Relaxed surfaces of SiZnN2 (Pna21)

Miller indices refer to the conventional cell with roughly a = 5.2 Å, b = 6.2 Å, c = 5.0 Å. A slab's termination, or an adsorbate's site, needn't be the most stable one. Unless it was free, the lattice is the bulk crystal's, which may come from another functional.

A (100) slab (16 N, 8 Si and 8 Zn atoms), relaxed in r2SCAN+rVV10:
32
Lattice="5.0137 0 0 0 6.2409 0 0 0 22.8972" pbc="T T F"
N 4.51 4.021 6.975
Zn 2.642 3.909 7.213
N 4.229 0.625 7.276
Si 2.616 0.724 7.524
Zn 5.002 2.372 7.805
Si 4.964 5.39 7.818
N 1.703 5.587 7.757
N 1.992 2.185 8.103
N 4.544 5.328 9.58
Si 2.511 2.371 9.802
Zn 2.521 5.455 9.788
N 4.23 2.517 9.862
N 1.724 3.761 10.44
Zn 5.004 0.796 10.534
Si 4.998 3.921 10.502
N 2.019 0.961 10.703
N 4.526 4.082 12.194
Si 2.491 0.801 12.395
Zn 2.497 3.917 12.363
N 4.23 0.641 12.458
N 1.723 5.637 13.035
Zn 0.014 2.335 13.109
Si 0.004 5.491 13.096
N 2.038 2.208 13.317
N 4.499 5.305 14.795
Si 2.457 2.27 15.079
N 4.21 2.466 15.14
Zn 2.495 5.492 15.093
Si 0.109 3.844 15.373
N 1.722 3.745 15.621
Zn 0.135 0.789 15.684
N 2.003 0.901 15.922

A (010) slab (16 N, 8 Si and 8 Zn atoms), relaxed in r2SCAN+rVV10:
32
Lattice="5.0137 0 0 0 5.2244 0 0 0 25.1932" pbc="T T F"
N 1.997 3.122 6.918
Zn 0.113 3.158 7.212
N 4.211 4.915 7.321
Si 2.586 4.571 7.416
N 1.715 0.326 8.51
Zn 2.508 2.159 8.61
Si 4.988 0.407 8.674
N 4.524 2.071 8.852
N 4.537 4.69 10.095
Si 5.012 3.011 10.251
Zn 2.501 4.807 10.295
N 1.735 2.92 10.404
N 4.239 2.341 11.65
Zn 5.006 0.456 11.817
Si 2.503 2.256 11.805
N 2.023 0.586 11.99
N 2.023 3.198 13.203
Zn 5.006 3.068 13.376
Si 2.503 4.868 13.388
N 4.239 4.953 13.543
N 1.735 0.308 14.79
Si 5.012 0.399 14.942
Zn 2.501 2.194 14.898
N 4.537 2.077 15.098
N 4.524 4.684 16.341
Si 4.988 3.019 16.519
Zn 2.508 4.772 16.583
N 1.715 2.938 16.683
Si 2.586 1.959 17.777
N 4.211 2.303 17.873
Zn 0.113 0.546 17.981
N 1.997 0.51 18.275

A (110) slab (24 N, 12 Si and 12 Zn atoms), relaxed in r2SCAN+rVV10 with the first 16 atoms held:
48
Lattice="5.0137 0 0 0 8.1389 0 0 0 25.3029" pbc="T T F"
Zn 0 0.645 10.976
N 2.031 0.595 11.18
Si 2.511 7.061 11.353
N 4.247 6.994 11.526
Si 0.004 3.481 11.937
N 1.74 3.299 11.973
N 4.247 1.976 12.32
Si 2.511 1.794 12.356
N 1.74 6.42 12.767
Si 0.004 6.353 12.939
N 4.538 4.68 13.113
Zn 2.507 4.63 13.317
Zn 0 1.12 13.985
N 2.031 1.33 13.972
N 4.538 7.299 14.327
Zn 2.507 7.509 14.314
Zn 0.078 5.355 7.178
N 1.995 5.397 7.15
N 4.223 3.651 7.504
Si 2.601 3.931 7.652
Si 0.062 0.116 8.05
N 1.717 8.113 7.977
N 4.222 6.781 8.208
Si 2.478 6.634 8.282
N 1.712 3.017 8.719
Si 4.995 2.986 8.906
N 4.499 1.338 9.095
Zn 2.49 1.248 9.307
N 2.051 6.123 9.921
Zn 0.015 5.91 10.035
N 4.544 3.945 10.285
Zn 2.524 4.196 10.418
Zn 0.005 4.016 15.055
N 2.04 3.984 15.137
Si 2.517 2.315 15.364
N 4.254 2.218 15.483
N 1.735 6.679 15.968
Si 5.009 6.864 16.006
N 4.238 5.354 16.342
Si 2.496 5.167 16.421
N 1.732 1.672 16.778
Si 4.995 1.588 16.997
Zn 2.594 8.072 17.096
N 4.517 8.077 17.086
Zn 0.113 4.35 17.925
N 1.978 4.69 17.953
Zn 2.649 2.928 18.222
N 4.5 2.566 18.293

A (120) slab (32 N, 16 Si and 16 Zn atoms), relaxed in r2SCAN+rVV10:
64
Lattice="5.0137 0 0 0 12.1706 0 0 0 23.2947" pbc="T T F"
N 1.769 12.102 6.926
N 2.001 3.253 7.054
Zn 0.151 3.019 7.334
N 1.724 8.893 7.284
Zn 0.098 6.039 7.436
N 2.007 6.08 7.42
Si 0.123 9.076 7.528
Si 0.253 12.092 7.475
Zn 2.544 1.542 7.691
N 4.489 10.598 7.831
Zn 2.512 10.615 7.9
Si 2.464 4.529 8.036
N 4.215 7.75 7.954
N 4.494 1.277 8.144
Si 2.469 7.562 8.064
N 4.216 4.534 8.291
N 1.711 4.433 9.662
N 2.035 7.695 9.783
N 1.687 1.208 9.915
Si 4.99 1.396 9.858
Si 4.998 4.404 9.855
Zn 0.015 7.466 9.947
Zn 0.007 10.584 10.007
N 2.016 10.564 10.043
N 4.491 2.896 10.562
N 4.203 0.083 10.679
Zn 2.458 2.894 10.703
Zn 2.477 5.923 10.732
Si 2.463 12.106 10.745
N 4.505 5.765 10.846
Si 2.497 9.053 10.757
N 4.237 9.029 10.97
N 1.731 8.912 12.325
N 1.998 0.005 12.448
Si 4.97 5.835 12.55
Si 5.004 8.888 12.538
Zn 4.965 2.876 12.591
N 1.697 5.687 12.615
Zn 4.984 12.018 12.562
N 1.984 2.874 12.732
Zn 2.514 7.357 13.288
N 4.523 7.377 13.252
Zn 2.521 10.475 13.348
Si 2.491 1.366 13.439
Si 2.483 4.375 13.437
N 4.194 4.562 13.38
N 4.542 10.246 13.512
N 4.218 1.337 13.633
N 1.709 1.236 15.004
N 1.987 4.493 15.151
Si 4.976 10.379 15.231
Si 4.971 1.241 15.258
N 1.708 10.19 15.34
Zn 0.006 7.326 15.394
N 1.983 7.343 15.464
Zn 0.037 4.228 15.604
Si 2.76 5.849 15.82
Si 2.63 8.864 15.767
Zn 2.605 11.902 15.858
N 4.514 11.861 15.875
Zn 2.658 2.751 15.96
N 4.231 9.047 16.01
N 4.507 2.517 16.241
N 4.276 5.838 16.368

A (210) slab (40 N, 20 Si and 20 Zn atoms), relaxed in r2SCAN+rVV10 with the first 27 atoms held:
80
Lattice="5.0137 0 0 0 13.531 0 0 0 25.4858" pbc="T T F"
Zn 0 3.91 10.736
N 2.031 4.115 10.786
N 4.538 7.569 10.957
Zn 2.507 7.461 11.137
N 1.74 9.333 11.142
Si 0.004 9.218 11.287
Si 2.511 12.811 11.789
N 4.247 12.995 11.809
N 1.74 0.83 11.869
Si 0.004 1.014 11.889
Si 2.511 4.607 12.391
N 4.247 4.492 12.536
Zn 0 6.364 12.541
N 2.031 6.257 12.721
N 4.538 9.711 12.892
Zn 2.507 9.915 12.942
Zn 0 11.685 13.146
N 2.031 11.889 13.196
N 4.538 1.812 13.367
Zn 2.507 1.704 13.547
N 1.74 3.576 13.552
Si 0.004 3.461 13.697
Si 2.511 7.054 14.199
N 4.247 7.238 14.218
N 1.74 8.604 14.279
Si 0.004 8.788 14.298
Si 2.511 12.381 14.801
N 4.234 10.937 6.927
N 1.732 12.321 7.011
Si 2.581 10.879 7.149
Si 0.113 12.257 7.358
N 4.237 2.488 7.697
Si 2.616 2.716 7.93
N 1.99 4.248 7.919
Zn 0.061 4.268 7.909
N 4.517 7.675 8.03
Zn 2.642 7.875 8.246
Zn 0.014 9.496 8.225
N 2.022 9.834 8.366
N 4.524 13.32 8.505
N 1.728 1.502 8.655
Zn 2.525 13.222 8.722
Si 5.011 1.435 8.828
Si 2.497 5.081 9.38
N 4.233 5.23 9.384
N 1.717 6.604 9.437
Si 4.987 6.829 9.417
Si 2.526 10.347 10.011
N 4.257 10.246 10.085
N 2.04 12.017 10.272
Zn 0.02 12.063 10.253
N 4.548 1.916 10.434
Zn 2.531 2.163 10.662
N 4.249 12.254 14.884
Zn 0.006 0.576 15.006
N 2.042 0.52 15.081
N 4.543 3.938 15.298
Zn 2.507 4.157 15.371
Zn 0.015 5.937 15.52
N 2.052 6.114 15.604
N 4.519 9.596 15.74
N 1.729 11.359 15.937
Zn 2.518 9.518 16.072
Si 5.005 11.238 16.138
Si 2.486 1.239 16.673
N 4.23 1.446 16.653
N 1.727 2.829 16.699
Si 5.002 2.972 16.736
Si 2.453 6.767 17.265
Zn 0.094 8.44 17.284
N 4.208 6.62 17.418
N 1.976 8.344 17.497
N 4.512 11.672 17.693
Zn 2.661 12.086 17.714
Zn 0.117 13.5 17.865
N 1.978 0.322 17.989
N 4.482 3.853 18.143
Zn 2.554 3.871 18.162
Si 0.083 5.403 18.151
N 1.706 5.607 18.346

A (320) slab (56 N, 28 Si and 28 Zn atoms), relaxed in r2SCAN+rVV10 with the first 48 atoms held:
112
Lattice="5.0137 0 0 0 21.4409 0 0 0 26.1351" pbc="T T F"
N 4.538 8.37 11.344
N 1.74 10.144 11.329
N 4.538 2.72 11.505
Zn 2.507 2.928 11.532
Zn 0 4.71 11.535
Zn 2.507 8.283 11.535
Si 0.004 10.045 11.486
N 1.74 15.222 11.487
Si 0.004 15.407 11.486
Zn 0 20.796 11.532
N 2.031 4.918 11.562
Si 2.511 13.672 11.581
N 4.247 13.857 11.58
Si 2.511 19.033 11.581
N 4.247 18.935 11.738
N 2.031 20.709 11.723
N 1.74 18.139 12.85
N 4.538 16.365 12.864
N 1.74 1.776 13.007
Si 0.004 1.961 13.006
N 4.538 10.716 13.026
Si 0.004 18.041 13.007
Si 2.511 0.227 13.102
N 4.247 0.412 13.101
Si 2.511 5.588 13.102
Zn 0 7.351 13.053
Zn 2.507 10.924 13.052
Zn 0 12.705 13.056
N 2.031 12.914 13.082
Zn 2.507 16.279 13.056
N 2.031 7.264 13.244
N 4.247 5.49 13.258
N 4.538 2.92 14.385
N 1.74 4.694 14.371
Si 0.004 4.596 14.527
N 1.74 9.772 14.528
Si 0.004 9.957 14.527
N 4.538 18.711 14.546
Zn 2.507 2.833 14.576
Si 2.511 8.222 14.623
N 4.247 8.408 14.622
Si 2.511 13.584 14.622
Zn 0 15.346 14.573
Zn 2.507 18.92 14.573
Zn 0 20.701 14.577
N 2.031 20.909 14.603
N 4.247 13.486 14.779
N 2.031 15.259 14.765
N 4.218 16.356 7.166
Zn 0.076 18.059 7.187
N 1.99 18.141 7.163
Si 2.601 16.597 7.356
N 1.704 15.476 8.198
N 4.516 13.731 8.303
Si 4.97 15.331 8.384
N 4.209 19.348 8.401
Si 2.472 19.159 8.479
N 1.711 20.68 8.453
Si 2.528 3.113 8.626
Zn 0.084 4.656 8.638
Zn 2.648 13.764 8.555
N 4.205 2.962 8.712
N 1.991 4.731 8.675
Si 0.099 20.715 8.742
N 4.477 0.397 9.8
N 1.709 2.122 9.781
Si 4.993 2.074 9.945
N 4.218 5.897 9.937
Zn 5.004 12.777 9.904
N 4.564 16.16 9.939
Zn 2.473 0.297 10.01
Si 2.471 5.691 10.016
N 1.741 7.241 9.97
N 2.06 18.368 10.002
Zn 2.542 16.368 10.097
Zn 0.03 18.08 10.099
N 4.261 10.923 10.21
N 2.01 12.71 10.161
Si 0.13 7.254 10.266
Si 2.651 11.172 10.393
N 4.528 10.915 15.84
Zn 2.611 10.935 15.921
N 1.732 12.674 15.883
Zn 0.159 7.26 15.971
N 1.739 17.771 16.034
Zn 0.022 1.831 16.131
N 4.519 5.293 16.063
N 2.036 7.471 16.06
Si 5.002 12.56 16.116
N 4.245 16.394 16.141
Si 5.011 17.943 16.109
Si 2.515 0.162 16.165
Si 2.503 16.2 16.219
N 4.253 0.036 16.266
N 2.053 1.852 16.269
Zn 2.514 5.632 16.26
Si 0.123 4.285 17.294
Zn 2.594 18.928 17.409
N 4.517 18.93 17.396
N 1.732 20.697 17.423
N 1.743 4.343 17.529
Zn 0.122 15.091 17.505
N 4.522 13.252 17.582
Zn 2.682 13.678 17.571
N 1.984 15.445 17.633
Si 4.998 20.562 17.639
N 4.23 2.973 17.744
Si 2.479 2.786 17.779
Zn 2.664 0.222 19.078
Zn 0.162 1.599 19.12
N 4.505 21.257 19.102
N 1.998 2.009 19.178

A (110) slab (48 N, 24 Si and 24 Zn atoms), relaxed in r2SCAN+rVV10:
96
Lattice="5.0137 0 0 0 16.2779 0 0 0 26.313" pbc="T T F"
N 1.989 14.25 6.92
Zn 0.169 13.779 7.023
N 4.475 12.023 7.292
Zn 2.639 12.489 7.323
Zn 0.098 0.475 8.169
N 2.004 0.569 8.177
N 1.978 8.741 8.195
Zn 0.048 8.777 8.158
Si 2.464 15.164 8.25
N 4.23 7.004 8.534
N 4.206 15.092 8.509
Si 2.607 7.29 8.666
Si 4.977 11.638 8.844
N 1.73 3.288 9.007
N 1.703 11.451 8.953
N 4.219 1.962 9.238
Si 2.473 1.746 9.278
Si 0.12 3.349 9.297
Si 2.484 9.998 9.317
N 4.222 10.102 9.32
N 1.728 6.364 9.754
N 1.713 14.563 9.773
Si 5.007 6.343 9.921
Si 4.995 14.45 9.921
N 4.517 4.68 10.13
N 4.515 12.786 10.135
Zn 2.512 4.587 10.28
Zn 2.48 12.783 10.278
Zn 0.02 1.034 11.031
N 2.041 1.338 10.956
Zn 5.009 9.321 10.995
N 2.027 9.475 10.971
N 4.548 7.285 11.321
N 4.512 15.419 11.325
Zn 2.485 15.608 11.278
Zn 2.519 7.565 11.376
Zn 5.001 12.161 11.971
Zn 0.021 3.983 12.069
N 2.041 3.954 12.188
N 2.017 12.087 12.198
Si 2.511 2.257 12.346
Si 2.507 10.439 12.36
N 4.253 2.209 12.522
N 4.24 10.341 12.551
Si 0.011 6.842 12.944
Si 5 14.963 12.947
N 1.747 6.645 12.974
N 1.721 14.796 12.98
N 4.253 5.337 13.339
N 4.228 13.464 13.333
Si 2.518 5.14 13.369
Si 2.493 13.297 13.366
N 1.733 1.641 13.762
N 1.746 9.774 13.791
Si 0 1.543 13.953
Si 0.004 9.725 13.967
N 4.548 8.028 14.125
N 4.524 16.173 14.115
Zn 2.528 7.999 14.244
Zn 2.495 16.099 14.342
Zn 0.012 4.417 14.937
N 2.041 4.697 14.992
Zn 4.992 12.652 15.035
N 2.005 12.841 14.988
N 4.534 2.507 15.342
Zn 2.502 2.661 15.318
Zn 2.527 10.948 15.282
N 4.548 10.644 15.357
Zn 0.006 7.395 16.033
Zn 4.987 15.477 16.035
N 2.01 7.302 16.183
N 2.008 15.474 16.178
Si 2.501 5.639 16.392
Si 2.488 13.81 16.392
N 4.22 13.697 16.54
N 4.235 5.618 16.559
N 1.715 1.88 16.993
Si 4.991 1.984 16.996
Si 2.627 8.633 17.016
Si 4.98 10.236 17.035
N 1.713 10.02 17.075
N 4.237 8.694 17.306
N 4.21 0.531 17.36
Si 2.47 0.344 17.469
Si 0.101 4.692 17.647
N 1.724 4.979 17.779
N 1.7 13.168 17.804
N 4.485 3.241 18.118
N 4.511 11.413 18.136
Zn 2.605 11.507 18.144
Si 4.971 13.096 18.063
Zn 2.555 3.205 18.155
Zn 0.132 15.771 18.99
N 1.968 16.237 19.021
Zn 2.676 14.481 19.29
N 4.496 14.01 19.393

A (210) slab (80 N, 40 Si and 40 Zn atoms), relaxed in r2SCAN+rVV10:
160
Lattice="5.0137 0 0 0 27.062 0 0 0 26.0877" pbc="T T F"
N 4.238 24.507 6.901
N 1.731 25.875 6.966
Si 2.62 24.506 7.246
Si 0.115 25.835 7.327
N 4.243 2.554 7.685
N 4.193 15.93 7.725
Si 2.623 2.79 7.917
N 1.987 4.311 7.925
Zn 0.058 4.363 7.898
Si 2.571 16.134 7.936
Zn 0.037 17.644 7.934
N 1.965 17.694 7.93
N 4.515 21.201 8.01
N 4.494 7.748 8.081
Zn 2.653 8.18 8.229
Zn 2.64 21.341 8.226
Zn 0.016 23.006 8.199
N 2.023 23.366 8.313
Zn 0.146 9.534 8.403
N 1.993 9.974 8.422
N 4.533 26.9 8.469
N 1.737 1.552 8.626
N 4.463 13.201 8.596
N 1.678 14.931 8.671
Zn 2.531 26.819 8.72
Si 0.005 1.499 8.804
Zn 2.581 13.104 8.82
Si 4.936 14.775 8.823
Si 2.485 18.55 9.349
Si 2.497 5.175 9.373
N 4.234 5.274 9.402
Si 4.99 6.889 9.428
N 4.22 18.731 9.362
N 1.713 20.101 9.414
Si 4.981 20.305 9.375
N 1.716 6.67 9.475
Si 2.476 10.369 9.987
N 4.253 23.762 10.045
Si 2.523 23.859 9.976
Zn 5.003 12.077 10.059
N 4.209 10.241 10.203
N 2.045 25.542 10.221
Zn 0.027 25.572 10.215
N 4.558 1.963 10.417
N 1.987 12 10.398
N 4.534 15.455 10.471
Zn 2.538 2.223 10.631
Zn 2.499 15.623 10.587
Zn 4.993 17.406 10.749
Zn 0.003 3.996 10.751
N 2.038 4.167 10.781
N 2.02 17.633 10.778
N 4.529 21.064 10.922
N 4.529 7.564 11.026
Zn 2.499 7.519 11.142
Zn 2.498 20.943 11.135
N 1.727 22.843 11.081
N 1.718 9.351 11.243
Si 5.003 22.702 11.239
Si 4.996 9.23 11.336
Si 2.514 26.342 11.743
N 4.244 26.545 11.727
N 1.746 0.837 11.785
Si 0.011 1.024 11.84
Si 2.495 12.805 11.832
N 4.219 12.994 11.883
N 1.717 14.359 11.906
Si 4.991 14.534 11.889
Si 2.515 4.635 12.407
Si 2.498 18.131 12.387
Zn 0.007 6.394 12.535
N 4.233 18.02 12.532
Zn 5.001 19.889 12.52
N 4.252 4.505 12.552
N 2.015 19.776 12.708
N 2.033 6.263 12.78
N 4.519 23.234 12.817
Zn 2.499 23.431 12.939
N 4.521 9.71 12.979
Zn 2.497 9.945 12.957
Zn 5.006 11.699 13.148
Zn 5.004 25.186 13.131
N 2.014 25.421 13.109
N 4.54 1.806 13.308
N 2.012 11.897 13.271
N 4.521 15.354 13.379
N 1.745 3.564 13.535
Zn 2.513 1.675 13.553
Zn 2.495 15.241 13.568
N 1.726 17.111 13.556
Si 0.009 3.434 13.681
Si 5.005 16.999 13.701
Si 2.518 7.045 14.247
Si 2.484 20.596 14.198
N 4.224 20.772 14.182
N 1.712 22.137 14.205
N 4.252 7.232 14.302
Si 0.007 8.789 14.344
Si 5.002 22.326 14.255
N 1.737 8.586 14.36
Si 2.497 12.429 14.849
N 4.224 25.78 14.845
Si 2.489 25.9 14.752
Zn 5.005 0.549 14.946
N 4.234 12.288 15.007
Zn 5.005 14.187 14.953
N 2.023 0.505 15.062
N 2.023 14.066 15.165
N 4.545 3.902 15.306
Zn 2.51 4.073 15.337
N 4.526 17.498 15.31
Zn 2.486 17.724 15.338
Zn 0.031 5.846 15.457
Zn 5.005 19.507 15.5
N 2.027 19.676 15.617
N 2.051 6.105 15.67
N 4.493 23.131 15.689
Zn 2.534 9.558 15.872
N 4.552 9.588 15.867
N 1.703 24.89 15.885
N 1.746 11.368 16.043
Zn 2.497 23.054 16.029
Si 0.016 11.271 16.111
Si 4.983 24.761 16.101
N 4.223 1.399 16.613
Si 2.483 1.18 16.66
N 1.728 2.794 16.686
Si 5.004 2.893 16.715
Si 2.475 14.826 16.713
N 4.22 15.03 16.674
N 1.713 16.4 16.726
Si 4.991 16.58 16.739
Si 2.511 6.57 17.284
Si 2.43 20.355 17.264
Zn 0.074 22.026 17.268
Zn 0.024 8.311 17.368
N 4.184 20.2 17.416
N 4.244 6.516 17.462
N 1.956 21.929 17.492
N 2.026 8.23 17.618
N 4.499 25.157 17.666
Zn 2.653 25.596 17.685
N 4.53 11.765 17.774
Zn 2.523 12.125 17.889
Zn 0.133 13.789 17.862
Zn 0.146 26.951 17.858
N 1.987 0.32 18.007
N 2.008 13.929 18.078
Zn 2.565 3.706 18.189
N 4.494 3.758 18.163
Si 0.116 5.279 18.17
N 4.472 17.436 18.158
Zn 2.544 17.486 18.154
Si 0.064 18.996 18.151
N 1.736 5.515 18.402
N 1.686 19.2 18.362
Si 2.621 9.296 18.761
Si 0.113 10.625 18.842
N 4.238 9.256 19.122
N 1.731 10.624 19.187
